Relaxed crystal structures

RbLiNb2O4 (P-3m1), relaxed in r2SCAN:
{"group": "P-3m1", "cell": {"a": 2.983, "c": 11.946}, "sites": [["Li", "1a", 0, 0, 0], ["Rb", "1b", 0, 0, 0.5], ["Nb", "2d", "2/3", "1/3", 0.2167], ["O", "2d", "1/3", "2/3", 0.1076], ["O", "2d", "1/3", "2/3", 0.3242]]}

Li2Nb3O6H (P-6m2), relaxed in r2SCAN:
{"group": "P-6m2", "cell": {"a": 2.917, "c": 15.373}, "sites": [["H", "1a", 0, 0, 0], ["O", "2g", 0, 0, 0.0778], ["Nb", "2h", "1/3", "2/3", 0.1612], ["O", "2g", 0, 0, 0.247], ["Li", "2i", "2/3", "1/3", 0.3305], ["O", "2h", "1/3", "2/3", 0.4142], ["Nb", "1b", 0, 0, 0.5]]}

CsLi5Nb6O12 (P-3), relaxed in r2SCAN:
{"group": "P-3", "cell": {"a": 5.065, "c": 12.707}, "sites": [["Cs", "1b", 0, 0, 0.5], ["Li", "1a", 0, 0, 0], ["Li", "2d", "1/3", "2/3", 0.0007], ["Li", "2d", "1/3", "2/3", 0.3724], ["Nb", "6g", 0.6692, 0.0029, 0.2049], ["O", "6g", 0.3332, -0.001, 0.1012], ["O", "6g", 0.3347, -0.0058, 0.3078]]}

RbLi5Nb6O12 (P-3), relaxed in r2SCAN:
{"group": "P-3", "cell": {"a": 5.065, "c": 12.185}, "sites": [["Rb", "1b", 0, 0, 0.5], ["Li", "1a", 0, 0, 0], ["Li", "2d", "1/3", "2/3", 0.0007], ["Li", "2d", "1/3", "2/3", 0.391], ["Nb", "6g", 0.669, 0.0027, 0.2137], ["O", "6g", 0.3332, -0.0009, 0.1055], ["O", "6g", 0.3352, -0.0059, 0.3212]]}

CsLi11Nb12O24 (P-3), relaxed in r2SCAN:
{"group": "P-3", "cell": {"a": 5.047, "c": 23.149}, "sites": [["Cs", "1b", 0, 0, 0.5], ["Li", "1a", 0, 0, 0], ["Li", "2d", "1/3", "2/3", 0], ["Li", "2c", 0, 0, 0.2251], ["Li", "2d", "1/3", "2/3", 0.225], ["Li", "2d", "2/3", "1/3", 0.2254], ["Li", "2d", "2/3", "1/3", 0.4299], ["O", "6g", 0.3333, 0, 0.0555], ["Nb", "6g", 0.6667, 0, 0.1126], ["O", "6g", 0.3333, -0.0001, 0.1696], ["O", "6g", 0.6668, 0.0009, 0.2806], ["Nb", "6g", 0.3309, -0.0028, 0.3377], ["O", "6g", 0.6653, 0.0055, 0.3943]]}

CsLi17Nb18O36 (P-3), relaxed in PBEsol:
{"group": "P-3", "cell": {"a": 5.021, "c": 33.376}, "sites": [["Cs", "1b", 0, 0, 0.5], ["Li", "1a", 0, 0, 0], ["Li", "2d", "1/3", "2/3", 0], ["Li", "2c", 0, 0, 0.1556], ["Li", "2d", "1/3", "2/3", 0.1556], ["Li", "2d", "2/3", "1/3", 0.1556], ["Li", "2c", 0, 0, 0.3111], ["Li", "2d", "1/3", "2/3", 0.3113], ["Li", "2d", "2/3", "1/3", 0.311], ["Li", "2d", "1/3", "2/3", 0.4529], ["O", "6g", 0.3333, 0, 0.0384], ["Nb", "6g", 0.6667, 0, 0.0778], ["O", "6g", 0.3333, 0, 0.1171], ["O", "6g", 0.6667, 0, 0.194], ["Nb", "6g", 0.3333, 0, 0.2333], ["O", "6g", 0.6667, 0, 0.2727], ["O", "6g", 0.3332, -0.001, 0.3495], ["Nb", "6g", 0.669, 0.0026, 0.3889], ["O", "6g", 0.3347, -0.0043, 0.4279]]}

CsLi17Nb18O36 (P-3), relaxed in r2SCAN:
{"group": "P-3", "cell": {"a": 5.041, "c": 33.587}, "sites": [["Cs", "1b", 0, 0, 0.5], ["Li", "1a", 0, 0, 0], ["Li", "2d", "1/3", "2/3", 0], ["Li", "2c", 0, 0, 0.1552], ["Li", "2d", "1/3", "2/3", 0.1552], ["Li", "2d", "2/3", "1/3", 0.1552], ["Li", "2c", 0, 0, 0.3104], ["Li", "2d", "1/3", "2/3", 0.3106], ["Li", "2d", "2/3", "1/3", 0.3104], ["Li", "2d", "1/3", "2/3", 0.4517], ["O", "6g", 0.3333, 0, 0.0383], ["Nb", "6g", 0.6667, 0, 0.0776], ["O", "6g", 0.3333, 0, 0.117], ["O", "6g", 0.6667, 0, 0.1935], ["Nb", "6g", 0.3333, 0, 0.2328], ["O", "6g", 0.6667, 0.0001, 0.2722], ["O", "6g", 0.3332, -0.0009, 0.3487], ["Nb", "6g", 0.6691, 0.0028, 0.3881], ["O", "6g", 0.3347, -0.0053, 0.4271]]}

CsLi17Nb18O36 (P-3m1), relaxed in r2SCAN:
{"group": "P-3m1", "cell": {"a": 2.921, "c": 95.697}, "sites": [["Cs", "1b", 0, 0, 0.5], ["Li", "1a", 0, 0, 0], ["Li", "2c", 0, 0, 0.0544], ["Li", "2c", 0, 0, 0.1089], ["Li", "2c", 0, 0, 0.1633], ["Li", "2c", 0, 0, 0.2177], ["Li", "2c", 0, 0, 0.2721], ["Li", "2c", 0, 0, 0.3265], ["Li", "2c", 0, 0, 0.381], ["Li", "2c", 0, 0, 0.4354], ["O", "2d", "1/3", "2/3", 0.0134], ["Nb", "2d", "2/3", "1/3", 0.0272], ["O", "2d", "1/3", "2/3", 0.041], ["O", "2d", "2/3", "1/3", 0.0679], ["Nb", "2d", "1/3", "2/3", 0.0816], ["O", "2d", "2/3", "1/3", 0.0954], ["O", "2d", "1/3", "2/3", 0.1223], ["Nb", "2d", "2/3", "1/3", 0.1361], ["O", "2d", "1/3", "2/3", 0.1498], ["O", "2d", "2/3", "1/3", 0.1767], ["Nb", "2d", "1/3", "2/3", 0.1905], ["O", "2d", "2/3", "1/3", 0.2043], ["O", "2d", "1/3", "2/3", 0.2311], ["Nb", "2d", "2/3", "1/3", 0.2449], ["O", "2d", "1/3", "2/3", 0.2587], ["O", "2d", "2/3", "1/3", 0.2855], ["Nb", "2d", "1/3", "2/3", 0.2993], ["O", "2d", "2/3", "1/3", 0.3131], ["O", "2d", "1/3", "2/3", 0.34], ["Nb", "2d", "2/3", "1/3", 0.3537], ["O", "2d", "1/3", "2/3", 0.3675], ["O", "2d", "2/3", "1/3", 0.3944], ["Nb", "2d", "1/3", "2/3", 0.4081], ["O", "2d", "2/3", "1/3", 0.4219], ["O", "2d", "1/3", "2/3", 0.4488], ["Nb", "2d", "2/3", "1/3", 0.4626], ["O", "2d", "1/3", "2/3", 0.4761]]}

CsLi17Nb18O36 (Pm), relaxed in r2SCAN:
{"group": "Pm", "cell": {"a": 5.03, "b": 2.924, "c": 49.404, "beta": 89.99}, "sites": [["Cs", "1a", 0.0025, 0, -0.008], ["Li", "1b", 0.5048, 0.5, 0.0329], ["O", "1a", 0.3405, 0, 0.0507], ["O", "1b", 0.8277, 0.5, 0.0518], ["Nb", "1a", 0.6685, 0, 0.0785], ["Nb", "1b", 0.1645, 0.5, 0.0776], ["O", "1a", 0.3309, 0, 0.1045], ["O", "1b", 0.8353, 0.5, 0.1049], ["Li", "1a", 0.0025, 0, 0.1311], ["Li", "1b", 0.4992, 0.5, 0.1311], ["O", "1a", 0.6681, 0, 0.1567], ["O", "1b", 0.1686, 0.5, 0.1567], ["Nb", "1a", 0.3349, 0, 0.1835], ["Nb", "1b", 0.8349, 0.5, 0.1835], ["O", "1a", 0.6683, 0, 0.2102], ["O", "1b", 0.1682, 0.5, 0.2102], ["Li", "1a", 0.0004, 0, 0.2366], ["Li", "1b", 0.5004, 0.5, 0.2366], ["O", "1a", 0.3329, 0, 0.2622], ["O", "1b", 0.8329, 0.5, 0.2622], ["Nb", "1a", 0.6662, 0, 0.289], ["Nb", "1b", 0.1662, 0.5, 0.289], ["O", "1a", 0.3328, 0, 0.3157], ["O", "1b", 0.8328, 0.5, 0.3157], ["Li", "1a", 0.0005, 0, 0.3421], ["Li", "1b", 0.5005, 0.5, 0.3421], ["O", "1a", 0.6679, 0, 0.3677], ["O", "1b", 0.1679, 0.5, 0.3677], ["Nb", "1a", 0.3345, 0, 0.3945], ["Nb", "1b", 0.8345, 0.5, 0.3945], ["O", "1a", 0.6679, 0, 0.4212], ["O", "1b", 0.1679, 0.5, 0.4212], ["Li", "1a", 0, 0, 0.4476], ["Li", "1b", 0.5, 0.5, 0.4476], ["O", "1a", 0.3325, 0, 0.4732], ["O", "1b", 0.8325, 0.5, 0.4732], ["Nb", "1a", 0.6658, 0, 0.5], ["Nb", "1b", 0.1658, 0.5, 0.5], ["O", "1a", 0.3324, 0, 0.5267], ["O", "1b", 0.8324, 0.5, 0.5267], ["Li", "1a", 0.0001, 0, 0.5531], ["Li", "1b", 0.5001, 0.5, 0.5531], ["O", "1a", 0.6675, 0, 0.5787], ["O", "1b", 0.1675, 0.5, 0.5787], ["Nb", "1a", 0.3341, 0, 0.6055], ["Nb", "1b", 0.8341, 0.5, 0.6055], ["O", "1a", 0.6675, 0, 0.6322], ["O", "1b", 0.1675, 0.5, 0.6322], ["Li", "1a", -0.0004, 0, 0.6586], ["Li", "1b", 0.4996, 0.5, 0.6586], ["O", "1a", 0.3321, 0, 0.6842], ["O", "1b", 0.8321, 0.5, 0.6842], ["Nb", "1a", 0.6654, 0, 0.711], ["Nb", "1b", 0.1654, 0.5, 0.711], ["O", "1a", 0.332, 0, 0.7377], ["O", "1b", 0.832, 0.5, 0.7377], ["Li", "1a", -0.0003, 0, 0.7641], ["Li", "1b", 0.4997, 0.5, 0.7641], ["O", "1a", 0.6671, 0, 0.7897], ["O", "1b", 0.1671, 0.5, 0.7897], ["Nb", "1a", 0.3337, 0, 0.8165], ["Nb", "1b", 0.8337, 0.5, 0.8165], ["O", "1a", 0.6671, 0, 0.8431], ["O", "1b", 0.167, 0.5, 0.8431], ["Li", "1a", -0.0014, 0, 0.8697], ["Li", "1b", 0.4996, 0.5, 0.8696], ["O", "1a", 0.3319, 0, 0.8952], ["O", "1b", 0.8314, 0.5, 0.8953], ["Nb", "1a", 0.6637, 0, 0.9221], ["Nb", "1b", 0.1657, 0.5, 0.922], ["O", "1a", 0.3324, 0, 0.9474], ["O", "1b", 0.8311, 0.5, 0.9476]]}
